Relaxed point defects in CaTi2O5 (P21)

Each is one defect in a periodic cell, named by the atoms that it adds and removes. Nearby atoms may have rearranged, and its site needn't be the most stable one. Unless it was free, the lattice is the bulk crystal's, which may come from another functional.

O in place of one Ca atom (Ca31O161Ti64, charge -4), relaxed in r2SCAN:
256
Lattice="-10.8544 0 -0.0244 -5.4272 10.7613 -0.0122 -0.0335 0 -24.6205" pbc="T T T"
Ti -9.519 0.071 -24.602
Ti -6.809 2.745 -24.582
Ti -12.202 8.226 -24.616
Ti -6.896 8.176 -24.598
O -10.593 3.88 -24.414
O -5.235 3.924 -24.377
O -7.927 4.359 -24.416
O -13.42 9.652 -24.433
Ti -4.264 0.097 -24.273
O -2.505 4.356 -24.337
O -5.255 9.289 -24.336
O -8.005 9.692 -24.313
Ca -1.251 0.108 -22.716
O -9.69 0.478 -22.736
O -3.455 0.915 -22.732
O -6.934 2.546 -22.729
O -1.336 2.498 -22.719
Ca -9.363 2.795 -22.731
Ca -3.829 3.086 -22.709
Ca -12.022 5.412 -22.731
Ca -6.644 5.376 -22.716
O -9.613 5.829 -22.738
O -4.228 5.851 -22.724
O -12.25 7.749 -22.74
O -6.946 7.709 -22.73
Ca -14.711 8.215 -22.741
Ca -9.508 8.166 -22.721
O -10.645 10.321 -22.734
Ti -4.283 0.111 -21.17
O -10.599 3.873 -21.055
O -5.244 3.925 -21.063
O -2.502 4.365 -21.069
O -5.252 9.277 -21.104
O -8.003 9.715 -21.118
O -7.927 4.376 -21.007
O -13.411 9.675 -21.004
Ti -9.535 0.089 -20.85
Ti -6.832 2.741 -20.858
Ti -1.439 2.76 -20.788
Ti -9.576 5.459 -20.805
Ti -4.143 5.536 -20.78
Ti -12.221 8.226 -20.848
Ti -6.914 8.177 -20.84
O -10.591 9.09 -20.758
O -8.404 1.663 -20.574
O -13.849 7.031 -20.593
O -11.105 1.196 -20.488
O -5.631 1.275 -20.471
O -2.923 1.696 -20.468
O -11.154 6.508 -20.523
O -5.7 6.6 -20.456
O -8.422 7.05 -20.532
Ca -1.763 0.13 -18.991
Ca -4.305 8.192 -18.96
Ca -7.008 0.075 -18.943
Ca -4.337 2.726 -18.934
Ca -9.728 2.768 -18.944
O -6.784 3.094 -18.882
O -12.14 3.154 -18.884
O -9.444 5.14 -18.877
O -3.993 5.109 -18.89
Ca -12.497 5.51 -18.913
Ca -7.063 5.46 -18.903
Ca -9.743 8.167 -18.858
O -12.27 8.425 -18.864
O -6.788 8.534 -18.907
O -14.847 10.529 -18.914
O -9.504 10.579 -18.878
O -8.312 1.576 -17.38
O -2.874 1.611 -17.358
O -13.783 6.954 -17.366
O -8.291 6.963 -17.377
Ti -6.958 2.739 -17.01
Ti -1.52 2.752 -16.994
O -10.723 3.962 -16.96
O -5.328 3.971 -16.999
Ti -9.652 5.36 -16.975
Ti -4.23 5.363 -16.974
Ti -12.408 8.109 -17.004
Ti -6.945 8.137 -17.017
O -10.788 9.349 -16.986
O -5.308 9.342 -17.003
Ti -15.08 10.745 -17.018
Ti -9.673 10.737 -17.047
O -11.024 1.335 -16.754
O -11.037 6.709 -16.777
O -5.612 6.707 -16.77
O -5.605 1.342 -16.747
O -8.015 4.318 -16.626
O -2.586 4.325 -16.614
O -13.459 9.692 -16.633
O -8.044 9.689 -16.644
O -9.485 0.213 -15
O -4.052 0.221 -14.979
O -6.887 2.763 -14.991
O -1.461 2.764 -14.979
O -9.482 5.604 -14.994
O -4.069 5.589 -14.992
O -12.322 8.134 -14.993
O -6.88 8.152 -15.013
Ti -10.854 1.513 -14.706
Ti -5.42 1.506 -14.694
Ti -8.109 4.212 -14.668
Ti -2.691 4.218 -14.659
Ti -10.856 6.899 -14.687
Ti -5.439 6.904 -14.689
Ti -13.547 9.603 -14.68
Ti -8.136 9.62 -14.683
O -6.749 0.108 -14.266
O -1.324 0.111 -14.258
O -9.565 2.906 -14.309
O -4.141 2.906 -14.299
O -12.18 5.49 -14.276
O -6.755 5.496 -14.266
O -14.995 8.286 -14.323
O -9.567 8.291 -14.312
O -10.887 1.523 -12.733
O -5.46 1.525 -12.72
O -8.171 4.215 -12.678
O -2.746 4.215 -12.668
O -10.885 6.905 -12.734
O -5.463 6.908 -12.726
O -13.601 9.598 -12.69
O -8.173 9.596 -12.686
Ti -14.962 8.254 -12.362
Ti -6.818 0.19 -12.309
Ti -1.394 0.19 -12.301
Ti -9.538 2.869 -12.349
Ti -4.112 2.871 -12.337
Ti -12.254 5.568 -12.323
Ti -6.822 5.568 -12.31
Ti -9.531 8.259 -12.347
O -8.174 1.528 -11.966
O -2.746 1.529 -11.955
O -13.602 6.909 -11.98
O -8.173 6.911 -11.967
O -10.886 4.219 -11.921
O -5.458 4.22 -11.912
O -10.885 9.6 -11.92
O -5.458 9.6 -11.912
O -9.589 2.809 -10.38
O -4.161 2.808 -10.37
O -9.586 8.191 -10.381
O -4.161 8.188 -10.371
O -6.776 0.225 -10.336
O -1.349 0.227 -10.327
O -12.204 5.608 -10.35
O -6.777 5.607 -10.339
Ti -2.785 1.548 -9.969
Ti -8.208 1.554 -9.982
Ti -10.9 4.227 -9.984
Ti -5.472 4.225 -9.969
Ti -13.635 6.935 -9.992
Ti -8.205 6.937 -9.982
Ti -10.895 9.611 -9.976
Ti -5.468 9.611 -9.973
O -12.279 2.924 -9.655
O -9.455 5.462 -9.65
O -12.281 8.303 -9.654
O -9.455 0.08 -9.649
O -4.028 0.081 -9.64
O -6.856 2.92 -9.648
O -4.028 5.458 -9.641
O -6.85 8.303 -9.648
O -8.323 1.645 -8.018
O -2.89 1.643 -8.009
O -13.75 7.022 -8.034
O -8.312 7.026 -8.021
O -10.705 4.01 -7.852
O -5.28 4.006 -7.864
O -10.703 9.387 -7.861
O -5.269 9.384 -7.86
O -11.031 1.262 -7.683
O -5.602 1.26 -7.679
Ti -12.093 2.676 -7.672
Ti -6.665 2.673 -7.66
Ti -9.366 5.445 -7.651
O -11.028 6.644 -7.683
O -5.602 6.641 -7.675
Ti -12.093 8.058 -7.672
Ti -6.661 8.062 -7.663
Ti -9.371 0.06 -7.643
Ti -3.937 0.061 -7.619
Ti -3.949 5.438 -7.637
O -8.002 4.295 -7.278
O -2.582 4.292 -7.255
O -13.428 9.679 -7.28
O -7.991 9.669 -7.276
O -9.581 0.433 -5.77
O -4.123 0.436 -5.772
O -6.892 2.434 -5.769
Ca -9.261 2.786 -5.798
Ca -3.83 2.788 -5.754
Ca -11.99 5.462 -5.752
O -9.541 5.842 -5.782
O -4.153 5.815 -5.762
O -12.342 7.802 -5.781
O -6.852 7.836 -5.757
Ca -14.709 8.177 -5.802
Ca -9.236 8.194 -5.768
Ca -6.554 0.095 -5.727
Ca -1.155 0.092 -5.704
O -1.455 2.439 -5.747
Ca -6.584 5.478 -5.729
O -10.613 3.898 -4.24
O -5.199 3.887 -4.19
O -10.624 9.262 -4.197
O -5.18 9.268 -4.162
O -7.902 4.365 -4.131
O -2.474 4.376 -4.112
O -7.902 9.741 -4.11
O -13.329 9.756 -4.147
Ti -9.493 0.084 -3.808
Ti -4.079 0.072 -3.752
Ti -12.211 2.801 -3.823
Ti -6.789 2.801 -3.81
Ti -9.499 5.45 -3.839
Ti -4.074 5.458 -3.814
Ti -12.231 8.183 -3.845
Ti -6.774 8.187 -3.798
O -11.103 1.196 -3.558
O -5.685 1.192 -3.584
O -8.396 1.684 -3.606
O -2.951 1.7 -3.591
O -11.091 6.575 -3.599
O -13.835 7.051 -3.623
O -8.361 7.052 -3.617
O -5.667 6.573 -3.547
O -12.051 3.237 -1.977
O -6.688 3.165 -1.96
O -9.398 5.065 -1.983
Ca -9.708 8.129 -1.979
O -12.191 8.501 -2
O -14.807 10.462 -1.965
O -9.426 10.494 -1.977
Ca -6.948 0.107 -1.855
Ca -9.697 2.719 -1.896
Ca -4.296 2.695 -1.881
O -3.976 5.05 -1.944
Ca -12.443 5.548 -1.923
Ca -7.004 5.493 -1.889
Ca -4.269 8.142 -1.877
O -6.677 8.583 -1.933
Ca -1.644 0.141 -1.838
O -11.032 1.22 -0.355
O -2.844 1.678 -0.402
O -8.342 7.02 -0.38
O -5.555 1.286 -0.347
O -8.319 1.628 -0.329
O -11.082 6.526 -0.323
O -5.632 6.615 -0.337
O -13.778 7.002 -0.337
O -10.549 9.091 -0.083
Ti -12.243 2.763 -0.048
Ti -9.53 5.445 -0.036
Ti -4.094 5.521 -0.028

O in place of one Ca atom (Ca31O161Ti64, charge +1, atomic moments summing to 0.9 μB), loosely relaxed in r2SCAN:
256
Lattice="-10.8544 0 -0.0244 -5.4272 10.7613 -0.0122 -0.0335 0 -24.6205" pbc="T T T"
Ti -6.907 2.761 -24.619
Ti -4.106 5.407 -24.625
Ti -9.407 5.573 -24.625
Ti -12.311 8.136 -24.63
Ti -6.749 8.215 -24.605
O -5.188 3.882 -24.371
O -2.408 4.34 -24.359
O -7.847 4.409 -24.435
O -7.945 9.707 -24.367
O -10.668 9.246 -24.345
O -13.425 9.731 -24.29
O -5.238 9.381 -24.193
O -10.39 3.372 -24.019
O -9.661 2.688 -23.019
O -9.818 1.361 -22.935
Ca -6.572 0.035 -22.723
Ca -1.272 0.039 -22.679
O -4.174 0.449 -22.737
O -1.608 2.348 -22.722
O -6.798 2.392 -22.741
Ca -4.006 2.768 -22.67
Ca -6.594 5.404 -22.7
Ca -12.055 5.454 -22.682
O -9.624 5.848 -22.738
O -4.168 5.826 -22.729
O -6.916 7.749 -22.743
O -12.343 7.763 -22.741
Ca -14.766 8.17 -22.695
Ca -9.339 8.205 -22.68
O -5.272 9.427 -21.224
O -13.45 9.793 -21.227
O -5.253 3.939 -21.062
O -10.708 9.317 -21.107
O -7.974 9.739 -21.076
O -10.743 3.972 -20.998
O -7.899 4.421 -20.99
O -2.528 4.369 -21.04
Ti -6.944 2.747 -20.856
Ti -4.141 0.102 -20.796
Ti -1.423 2.748 -20.829
Ti -9.532 5.405 -20.849
Ti -4.116 5.45 -20.808
Ti -12.283 8.138 -20.813
Ti -6.867 8.144 -20.805
Ti -9.534 0.077 -20.652
O -13.865 7.094 -20.596
O -8.425 7.095 -20.593
O -11.119 1.227 -20.47
O -5.693 1.231 -20.504
O -8.394 1.637 -20.479
O -3.006 1.679 -20.541
O -11.131 6.637 -20.507
O -5.677 6.641 -20.506
Ca -9.779 2.821 -18.921
Ca -4.343 2.788 -18.917
O -12.246 3.08 -18.9
O -6.773 3.097 -18.898
O -9.428 5.184 -18.914
O -4.004 5.168 -18.892
Ca -12.435 5.441 -18.876
Ca -7.018 5.463 -18.876
Ca -9.759 8.133 -18.92
O -12.258 8.544 -18.926
O -6.746 8.52 -18.917
O -14.812 10.418 -18.922
O -9.44 10.508 -18.914
Ca -6.973 0.129 -18.808
Ca -1.644 0.11 -18.834
Ca -4.313 8.068 -18.83
O -8.342 1.577 -17.414
O -2.911 1.581 -17.36
O -13.7 6.948 -17.387
O -8.286 6.978 -17.404
O -10.806 4.045 -17.059
Ti -4.236 0.007 -16.967
Ti -6.972 2.745 -17.023
Ti -1.549 2.742 -16.991
O -5.368 4.02 -17.015
Ti -9.654 5.393 -16.995
Ti -4.231 5.373 -16.966
Ti -12.377 8.137 -17.003
Ti -6.948 8.138 -16.997
O -10.794 9.401 -17.047
O -5.36 9.431 -17.02
Ti -9.653 0.024 -16.918
O -11.02 1.38 -16.804
O -5.615 1.355 -16.821
O -10.993 6.774 -16.811
O -5.561 6.773 -16.818
O -8.054 4.306 -16.647
O -2.625 4.305 -16.62
O -13.472 9.696 -16.633
O -8.045 9.696 -16.642
O -9.496 0.226 -15.001
O -4.072 0.224 -15.005
O -6.879 2.77 -15.018
O -1.448 2.78 -14.988
O -9.485 5.607 -15.017
O -4.064 5.609 -14.996
O -12.3 8.155 -15.016
O -6.872 8.155 -15.017
Ti -10.872 1.563 -14.664
Ti -5.434 1.551 -14.663
Ti -8.115 4.241 -14.681
Ti -2.697 4.251 -14.659
Ti -10.842 6.918 -14.68
Ti -5.425 6.927 -14.66
Ti -13.533 9.611 -14.675
Ti -8.125 9.627 -14.68
O -6.752 0.127 -14.273
O -1.332 0.132 -14.263
O -9.555 2.92 -14.313
O -4.127 2.918 -14.303
O -12.177 5.511 -14.29
O -6.751 5.508 -14.281
O -14.979 8.299 -14.323
O -9.55 8.298 -14.315
O -10.874 1.535 -12.733
O -5.445 1.535 -12.73
O -8.153 4.219 -12.692
O -2.727 4.223 -12.673
O -10.866 6.912 -12.74
O -5.445 6.913 -12.728
O -13.582 9.6 -12.69
O -8.156 9.6 -12.689
Ti -14.932 8.255 -12.357
Ti -6.807 0.19 -12.318
Ti -1.389 0.19 -12.307
Ti -9.498 2.872 -12.348
Ti -4.075 2.879 -12.336
Ti -12.234 5.576 -12.333
Ti -6.808 5.565 -12.32
Ti -9.499 8.251 -12.347
O -8.154 1.53 -11.973
O -2.728 1.531 -11.956
O -13.58 6.912 -11.983
O -8.155 6.907 -11.969
O -10.865 4.223 -11.927
O -5.439 4.221 -11.918
O -10.865 9.602 -11.928
O -5.445 9.6 -11.917
O -9.55 2.82 -10.378
O -4.12 2.824 -10.365
O -12.192 5.603 -10.355
O -14.979 8.201 -10.389
O -9.548 8.202 -10.377
O -6.766 0.22 -10.342
O -1.343 0.219 -10.328
O -6.768 5.598 -10.343
Ti -8.174 1.56 -9.986
Ti -2.752 1.558 -9.97
Ti -10.879 4.234 -10.02
Ti -5.452 4.233 -9.996
Ti -13.607 6.935 -9.999
Ti -8.182 6.929 -9.983
Ti -10.881 9.611 -10.017
Ti -5.464 9.606 -10.006
O -9.458 0.084 -9.645
O -4.027 0.094 -9.628
O -12.233 2.915 -9.635
O -6.815 2.908 -9.64
O -9.457 5.466 -9.631
O -4.025 5.475 -9.636
O -12.238 8.295 -9.646
O -6.812 8.286 -9.628
O -8.239 1.594 -8.026
O -2.807 1.596 -8.007
O -13.667 6.974 -8.034
O -8.245 6.979 -8.022
O -10.724 4.068 -7.784
O -5.301 4.069 -7.837
O -5.313 9.45 -7.796
O -10.737 9.458 -7.811
Ti -9.366 0.043 -7.69
Ti -3.931 0.052 -7.656
Ti -12.084 2.706 -7.67
Ti -6.664 2.706 -7.663
Ti -9.359 5.435 -7.651
Ti -3.926 5.424 -7.657
Ti -12.088 8.085 -7.677
Ti -6.667 8.077 -7.655
O -10.916 1.358 -7.579
O -5.482 1.369 -7.561
O -10.912 6.745 -7.585
O -5.485 6.743 -7.558
O -7.998 4.266 -7.289
O -2.574 4.25 -7.274
O -13.444 9.634 -7.294
O -8.012 9.631 -7.287
Ca -9.333 2.773 -5.89
Ca -3.894 2.76 -5.855
Ca -14.751 8.107 -5.895
Ca -9.341 8.135 -5.874
Ca -6.597 0.091 -5.77
Ca -1.188 0.075 -5.753
O -9.467 0.427 -5.76
Ca -12.007 5.457 -5.762
O -12.338 7.822 -5.753
O -4.018 0.418 -5.733
O -1.488 2.444 -5.703
O -6.931 2.462 -5.743
Ca -6.591 5.454 -5.744
O -9.475 5.788 -5.726
O -4.049 5.756 -5.743
O -6.954 7.803 -5.727
O -10.566 3.868 -4.174
O -5.15 3.865 -4.173
O -10.587 9.26 -4.194
O -5.162 9.255 -4.222
O -13.273 9.758 -4.079
O -7.851 4.384 -4.022
O -2.405 4.374 -4.022
O -7.852 9.746 -4.045
Ti -9.51 0.03 -3.926
Ti -4.094 0.036 -3.852
Ti -12.258 8.151 -3.854
Ti -12.241 2.768 -3.831
Ti -6.833 2.776 -3.826
Ti -9.511 5.419 -3.82
Ti -4.07 5.392 -3.842
Ti -6.827 8.14 -3.829
O -11.034 1.188 -3.572
O -5.613 1.199 -3.597
O -8.327 1.628 -3.555
O -11.041 6.586 -3.573
O -5.612 6.574 -3.583
O -13.76 7.029 -3.595
O -2.892 1.66 -3.485
O -8.328 7.024 -3.482
Ca -6.954 0.11 -1.977
Ca -1.63 0.073 -1.995
Ca -9.695 2.701 -2.021
Ca -4.284 7.989 -1.982
Ca -9.758 8.092 -1.958
O -14.821 10.323 -1.974
Ca -4.346 2.711 -1.939
O -11.99 3.215 -1.882
O -6.646 3.151 -1.935
O -9.461 5.018 -1.872
O -3.976 5.066 -1.924
Ca -12.414 5.506 -1.937
Ca -6.952 5.481 -1.936
O -12.094 8.525 -1.922
O -6.591 8.547 -1.906
O -9.445 10.413 -1.941
O -11.113 1.121 -0.482
O -8.29 1.564 -0.488
O -2.941 1.628 -0.374
O -5.626 1.188 -0.305
O -11.071 6.488 -0.252
O -5.599 6.613 -0.288
O -13.768 7.024 -0.343
O -8.357 7.049 -0.337
Ti -9.529 0.08 -0.237
Ti -4.142 0.018 -0.027
Ti -1.473 2.649 -0.043

O in place of one Ca atom (Ca31O161Ti64, charge -3, atomic moments summing to 0.9 μB), loosely relaxed in r2SCAN:
256
Lattice="-10.8544 0 -0.0244 -5.4272 10.7613 -0.0122 -0.0335 0 -24.6205" pbc="T T T"
Ti -9.523 0.068 -24.6
Ti -6.813 2.743 -24.587
Ti -12.217 8.228 -24.622
Ti -6.879 8.164 -24.614
Ti -4.204 0.106 -24.455
O -10.625 3.883 -24.376
O -5.241 3.922 -24.396
O -7.945 4.342 -24.397
O -13.419 9.656 -24.429
O -2.521 4.334 -24.338
O -5.251 9.287 -24.333
O -7.987 9.699 -24.328
Ca -1.245 0.079 -22.715
O -9.696 0.482 -22.736
O -3.546 0.904 -22.736
O -1.417 2.442 -22.719
O -6.895 2.531 -22.727
Ca -9.335 2.792 -22.734
Ca -3.873 3.096 -22.712
Ca -12.039 5.417 -22.732
Ca -6.656 5.382 -22.719
O -4.232 5.826 -22.724
O -9.626 5.853 -22.739
O -6.945 7.722 -22.733
O -12.248 7.77 -22.741
Ca -14.723 8.2 -22.747
Ca -9.453 8.201 -22.721
O -10.467 10.44 -22.726
O -10.628 3.876 -21.091
O -2.518 4.34 -21.067
O -5.25 9.274 -21.106
O -7.986 9.719 -21.104
Ti -4.223 0.119 -20.987
O -5.248 3.919 -21.038
O -7.944 4.357 -21.028
O -13.416 9.674 -21.004
Ti -9.532 0.088 -20.857
Ti -6.833 2.737 -20.853
Ti -1.435 2.749 -20.794
Ti -9.582 5.464 -20.818
Ti -4.141 5.53 -20.775
Ti -12.236 8.222 -20.846
Ti -6.896 8.167 -20.834
O -10.604 9.124 -20.785
O -8.402 1.662 -20.579
O -13.85 7.032 -20.609
O -11.107 1.197 -20.49
O -11.158 6.515 -20.52
O -5.704 6.591 -20.467
O -8.424 7.05 -20.548
O -5.625 1.264 -20.411
O -2.93 1.655 -20.446
Ca -4.298 8.189 -18.954
Ca -7.032 0.064 -18.914
Ca -1.692 0.113 -18.934
Ca -9.729 2.769 -18.949
Ca -4.337 2.755 -18.914
O -12.152 3.142 -18.894
O -6.805 3.106 -18.885
O -9.454 5.138 -18.893
O -3.989 5.124 -18.889
Ca -12.489 5.499 -18.902
Ca -7.073 5.458 -18.909
Ca -9.753 8.154 -18.874
O -12.273 8.42 -18.872
O -6.777 8.51 -18.909
O -14.867 10.537 -18.919
O -9.448 10.545 -18.898
O -8.316 1.573 -17.383
O -2.875 1.605 -17.364
O -13.781 6.954 -17.364
O -8.296 6.957 -17.385
Ti -6.963 2.74 -17.014
Ti -1.523 2.753 -16.992
O -10.734 3.967 -16.974
O -5.335 3.979 -17.006
Ti -9.656 5.361 -16.979
Ti -4.233 5.368 -16.967
Ti -12.409 8.107 -17.003
Ti -6.95 8.128 -17.011
O -5.321 9.347 -17.008
O -10.792 9.365 -17.015
Ti -15.087 10.746 -17.012
Ti -9.665 10.737 -17.042
O -11.029 1.337 -16.763
O -5.601 1.346 -16.774
O -11.035 6.716 -16.784
O -5.611 6.713 -16.767
O -8.023 4.317 -16.631
O -2.592 4.323 -16.618
O -13.465 9.691 -16.643
O -8.043 9.687 -16.646
O -9.488 0.215 -15.004
O -4.056 0.218 -14.999
O -6.883 2.763 -15
O -1.458 2.767 -14.983
O -9.484 5.604 -15.001
O -4.069 5.59 -14.991
O -12.316 8.14 -15.002
O -6.882 8.15 -15.011
Ti -10.855 1.519 -14.7
Ti -5.421 1.513 -14.695
Ti -8.109 4.217 -14.671
Ti -2.69 4.223 -14.658
Ti -10.853 6.902 -14.683
Ti -5.437 6.908 -14.68
Ti -13.546 9.609 -14.684
Ti -8.133 9.62 -14.682
O -6.749 0.112 -14.272
O -1.327 0.114 -14.261
O -9.562 2.907 -14.311
O -4.136 2.905 -14.301
O -12.18 5.494 -14.279
O -6.754 5.496 -14.268
O -14.991 8.288 -14.324
O -9.565 8.293 -14.314
O -10.885 1.527 -12.736
O -5.456 1.526 -12.728
O -8.172 4.218 -12.682
O -2.746 4.218 -12.67
O -10.883 6.908 -12.735
O -5.461 6.91 -12.725
O -13.599 9.601 -12.696
O -8.172 9.601 -12.689
Ti -14.958 8.258 -12.361
Ti -6.815 0.193 -12.313
Ti -1.392 0.193 -12.302
Ti -9.533 2.874 -12.348
Ti -4.109 2.873 -12.336
Ti -12.252 5.571 -12.323
Ti -6.821 5.57 -12.31
Ti -9.527 8.261 -12.346
O -8.17 1.532 -11.968
O -2.743 1.531 -11.954
O -13.598 6.913 -11.981
O -8.17 6.913 -11.967
O -10.886 4.22 -11.922
O -5.458 4.22 -11.913
O -10.884 9.602 -11.922
O -5.457 9.603 -11.913
O -9.587 2.811 -10.381
O -4.161 2.808 -10.37
O -12.204 5.609 -10.351
O -9.584 8.193 -10.382
O -4.159 8.191 -10.371
O -6.775 0.227 -10.34
O -1.349 0.227 -10.328
O -6.777 5.606 -10.339
Ti -8.207 1.556 -9.983
Ti -2.784 1.55 -9.968
Ti -10.899 4.228 -9.986
Ti -5.472 4.225 -9.971
Ti -13.635 6.937 -9.992
Ti -8.205 6.937 -9.982
Ti -10.895 9.613 -9.98
Ti -5.468 9.611 -9.975
O -12.279 2.924 -9.652
O -12.279 8.303 -9.653
O -9.455 0.082 -9.648
O -4.028 0.083 -9.636
O -6.854 2.919 -9.646
O -9.457 5.464 -9.648
O -4.028 5.46 -9.639
O -6.849 8.303 -9.645
O -8.318 1.643 -8.017
O -2.887 1.64 -8.004
O -13.746 7.021 -8.032
O -8.311 7.024 -8.019
O -10.71 4.016 -7.851
O -5.285 4.012 -7.861
O -10.706 9.393 -7.86
O -5.275 9.391 -7.855
O -11.025 1.27 -7.675
O -5.594 1.27 -7.663
Ti -12.093 2.681 -7.673
Ti -6.667 2.677 -7.66
Ti -9.369 5.445 -7.652
O -11.023 6.652 -7.673
O -5.596 6.65 -7.664
Ti -12.094 8.062 -7.673
Ti -6.664 8.064 -7.664
Ti -9.371 0.06 -7.647
Ti -3.94 0.06 -7.623
Ti -3.949 5.438 -7.642
O -8.006 4.292 -7.275
O -2.585 4.291 -7.254
O -13.43 9.677 -7.28
O -7.996 9.668 -7.272
O -9.575 0.43 -5.765
O -4.125 0.424 -5.758
O -6.894 2.44 -5.761
Ca -9.268 2.785 -5.798
Ca -3.839 2.783 -5.761
Ca -11.993 5.467 -5.751
O -9.542 5.833 -5.773
O -4.149 5.81 -5.758
O -12.338 7.813 -5.774
O -6.865 7.832 -5.751
Ca -14.711 8.175 -5.808
Ca -9.247 8.187 -5.77
Ca -6.559 0.099 -5.725
Ca -1.153 0.094 -5.706
O -1.46 2.445 -5.743
Ca -6.584 5.475 -5.731
O -10.613 3.894 -4.224
O -5.193 3.881 -4.178
O -10.619 9.261 -4.182
O -5.181 9.262 -4.16
O -7.9 4.369 -4.118
O -2.47 4.378 -4.1
O -7.895 9.745 -4.101
O -13.324 9.761 -4.133
Ti -9.498 0.08 -3.815
Ti -4.074 0.07 -3.763
Ti -12.214 2.802 -3.828
Ti -6.793 2.801 -3.809
Ti -9.502 5.45 -3.836
Ti -4.076 5.46 -3.821
Ti -12.232 8.181 -3.843
Ti -6.781 8.177 -3.805
O -11.096 1.202 -3.566
O -5.672 1.192 -3.571
O -8.389 1.674 -3.596
O -2.948 1.69 -3.589
O -11.091 6.576 -3.593
O -8.366 7.048 -3.601
O -13.833 7.051 -3.624
O -5.668 6.571 -3.547
O -12.064 3.221 -1.965
O -6.692 3.169 -1.955
O -9.411 5.059 -1.967
Ca -9.723 8.116 -1.966
O -12.185 8.504 -1.992
O -14.827 10.464 -1.959
O -9.402 10.478 -1.957
Ca -6.977 0.11 -1.878
Ca -1.603 0.128 -1.871
Ca -9.701 2.714 -1.898
Ca -4.295 2.716 -1.906
O -3.972 5.06 -1.942
Ca -12.44 5.538 -1.925
Ca -7.015 5.493 -1.891
Ca -4.26 8.138 -1.883
O -6.664 8.57 -1.932
O -11.039 1.221 -0.351
O -5.555 1.273 -0.385
O -2.857 1.637 -0.421
O -8.346 7.021 -0.367
O -8.32 1.628 -0.327
O -11.084 6.538 -0.327
O -5.635 6.607 -0.333
O -13.776 7.002 -0.322
O -10.556 9.126 -0.05
Ti -1.39 2.753 -0.019
Ti -9.541 5.446 -0.029
Ti -4.094 5.514 -0.037
